Relaxed crystal structures

VW4Si3 (I4/mcm), relaxed in r2SCAN:
{"group": "I4/mcm", "cell": {"a": 9.612, "c": 4.816}, "sites": [["V", "4b", 0, 0.5, 0.25], ["W", "16k", 0.0777, 0.2253, 0], ["Si", "4a", 0, 0, 0.25], ["Si", "8h", 0.1626, 0.6626, 0]]}

Ca5PtSi2 (I4/mcm), relaxed in PBEsol:
{"group": "I4/mcm", "cell": {"a": 11.634, "c": 5.775}, "sites": [["Ca", "4b", 0, 0.5, 0.25], ["Ca", "16k", 0.0852, 0.2125, 0], ["Pt", "4a", 0, 0, 0.25], ["Si", "8h", 0.1566, 0.6566, 0]]}

Ca4MgPtSi2 (I4/mcm), relaxed in r2SCAN:
{"group": "I4/mcm", "cell": {"a": 11.484, "c": 5.669}, "sites": [["Mg", "4b", 0, 0.5, 0.25], ["Ca", "16k", 0.0839, 0.2169, 0], ["Pt", "4a", 0, 0, 0.25], ["Si", "8h", 0.1501, 0.6501, 0]]}

Ca4MgNiSi2 (I4/mcm), relaxed in r2SCAN:
{"group": "I4/mcm", "cell": {"a": 11.48, "c": 5.571}, "sites": [["Mg", "4b", 0, 0.5, 0.25], ["Ca", "16k", 0.0842, 0.2166, 0], ["Ni", "4a", 0, 0, 0.25], ["Si", "8h", 0.1504, 0.6504, 0]]}

Ba4MgAgSi2 (I4/mcm), relaxed in r2SCAN:
{"group": "I4/mcm", "cell": {"a": 13, "c": 6.04}, "sites": [["Mg", "4b", 0, 0.5, 0.25], ["Ba", "16k", 0.0866, 0.2285, 0], ["Ag", "4a", 0, 0, 0.25], ["Si", "8h", 0.1411, 0.6411, 0]]}

Ca4MgAgSi2 (I4/mcm), relaxed in r2SCAN:
{"group": "I4/mcm", "cell": {"a": 11.8, "c": 5.592}, "sites": [["Mg", "4b", 0, 0.5, 0.25], ["Ca", "16k", 0.0861, 0.2244, 0], ["Ag", "4a", 0, 0, 0.25], ["Si", "8h", 0.15, 0.65, 0]]}

Y4MgIrSi2 (I4/mcm), relaxed in r2SCAN:
{"group": "I4/mcm", "cell": {"a": 11.26, "c": 5.824}, "sites": [["Mg", "4b", 0, 0.5, 0.25], ["Y", "16k", 0.0807, 0.2066, 0], ["Ir", "4a", 0, 0, 0.25], ["Si", "8h", 0.1519, 0.6519, 0]]}

Ca4IrAlSi2 (I4/mcm), relaxed in r2SCAN:
{"group": "I4/mcm", "cell": {"a": 11.319, "c": 5.577}, "sites": [["Al", "4b", 0, 0.5, 0.25], ["Ca", "16k", 0.0836, 0.2122, 0], ["Ir", "4a", 0, 0, 0.25], ["Si", "8h", 0.1411, 0.6411, 0]]}

LiCa4AuSi2 (I4/mcm), relaxed in r2SCAN:
{"group": "I4/mcm", "cell": {"a": 11.763, "c": 5.476}, "sites": [["Li", "4b", 0, 0.5, 0.25], ["Ca", "16k", 0.0854, 0.2277, 0], ["Au", "4a", 0, 0, 0.25], ["Si", "8h", 0.1534, 0.6534, 0]]}

Ca4MgPdSi2 (I4/mcm), relaxed in r2SCAN:
{"group": "I4/mcm", "cell": {"a": 11.511, "c": 5.681}, "sites": [["Mg", "4b", 0, 0.5, 0.25], ["Ca", "16k", 0.0842, 0.2183, 0], ["Pd", "4a", 0, 0, 0.25], ["Si", "8h", 0.1503, 0.6503, 0]]}

Ca4MgPdSi2 (I4/mcm), relaxed in PBEsol:
{"group": "I4/mcm", "cell": {"a": 11.416, "c": 5.621}, "sites": [["Mg", "4b", 0, 0.5, 0.25], ["Ca", "16k", 0.084, 0.2182, 0], ["Pd", "4a", 0, 0, 0.25], ["Si", "8h", 0.1513, 0.6513, 0]]}

Sr4MgPdSi2 (I4/mcm), relaxed in r2SCAN:
{"group": "I4/mcm", "cell": {"a": 12.106, "c": 5.943}, "sites": [["Mg", "4b", 0, 0.5, 0.25], ["Sr", "16k", 0.0845, 0.2195, 0], ["Pd", "4a", 0, 0, 0.25], ["Si", "8h", 0.1465, 0.6465, 0]]}
